Relaxed structures: Zn0.625Cd0.375Se/MgSe on Zn0.625Cd0.375Se(001)

Each layer is strained to the substrate's lattice, and an alloy is one quasirandom cell.

A superlattice of the two layers (Cd7Mg24Se48Zn17), relaxed in r2SCAN:
96
Lattice="8.235 0 0 0 8.235 0 0 0 35.6776" pbc="T T T"
Zn 4.126 0 0.704
Zn 8.232 0 0.694
Cd 4.13 4.117 0.729
Zn 8.229 4.117 0.712
Se 2.056 0 2.06
Se 6.184 0 2.097
Se 1.939 4.117 2.192
Se 6.301 4.117 2.231
Zn 2.026 2.021 3.491
Zn 6.216 2.02 3.54
Zn 2.026 6.214 3.492
Zn 6.216 6.215 3.54
Se 4.096 2.055 4.815
Se 4.096 6.18 4.815
Se 0.032 1.942 4.942
Se 0.032 6.293 4.942
Cd 0.061 4.117 6.45
Zn 0.047 0 6.454
Cd 4.036 0 6.473
Cd 4.038 4.117 6.462
Se 6.283 0 7.845
Se 6.17 4.117 7.983
Se 1.923 0 8.077
Se 2.046 4.117 8.212
Zn 2.015 2.02 9.539
Cd 6.227 2.01 9.537
Zn 2.015 6.214 9.539
Cd 6.227 6.225 9.537
Se 4.013 1.929 10.962
Se 4.013 6.306 10.962
Se 0.109 2.055 11.107
Se 0.11 6.18 11.107
Cd 4.087 4.117 12.431
Zn 0.039 0 12.488
Zn 4.076 0 12.473
Zn 0.045 4.117 12.482
Se 6.173 0 13.818
Se 2.061 0 13.909
Se 6.276 4.118 13.904
Se 1.97 4.118 13.991
Zn 6.196 2.036 15.249
Zn 6.196 6.199 15.249
Zn 2.042 2.036 15.31
Zn 2.042 6.199 15.31
Se 4.136 2.054 16.635
Se 4.136 6.181 16.635
Se 8.218 2.04 16.678
Se 8.218 6.196 16.678
Mg 4.127 0 18.171
Mg 8.228 0 18.209
Mg 4.127 4.118 18.16
Mg 8.227 4.118 18.175
Se 2.071 0 19.701
Se 6.166 0 19.718
Se 2.064 4.118 19.684
Se 6.172 4.118 19.701
Mg 2.063 2.063 21.222
Mg 6.174 2.062 21.234
Mg 2.063 6.173 21.222
Mg 6.174 6.173 21.234
Se 0.004 2.06 22.749
Se 0.004 6.175 22.749
Se 4.115 2.061 22.754
Se 4.115 6.175 22.754
Mg 0.002 0 24.277
Mg 4.117 0 24.279
Mg 0.002 4.118 24.277
Mg 4.117 4.118 24.279
Se 2.06 0 25.802
Se 6.177 0 25.801
Se 2.06 4.118 25.8
Se 6.177 4.118 25.798
Mg 2.063 2.061 27.327
Mg 6.174 2.061 27.327
Mg 2.063 6.174 27.327
Mg 6.174 6.174 27.327
Se 0.001 2.068 28.843
Se 0.001 6.167 28.843
Se 4.118 2.062 28.855
Se 4.118 6.173 28.856
Mg 0.003 0 30.349
Mg 4.117 0 30.38
Mg 0.003 4.117 30.385
Mg 4.117 4.118 30.392
Se 2.042 0 31.884
Se 6.195 0 31.878
Se 2.056 4.117 31.921
Se 6.181 4.117 31.914
Mg 2.036 2.042 33.431
Mg 6.202 2.042 33.421
Mg 2.036 6.193 33.431
Mg 6.202 6.193 33.421
Se 4.124 1.954 34.895
Se 4.124 6.28 34.895
Se 8.23 2.065 34.989
Se 8.23 6.17 34.989
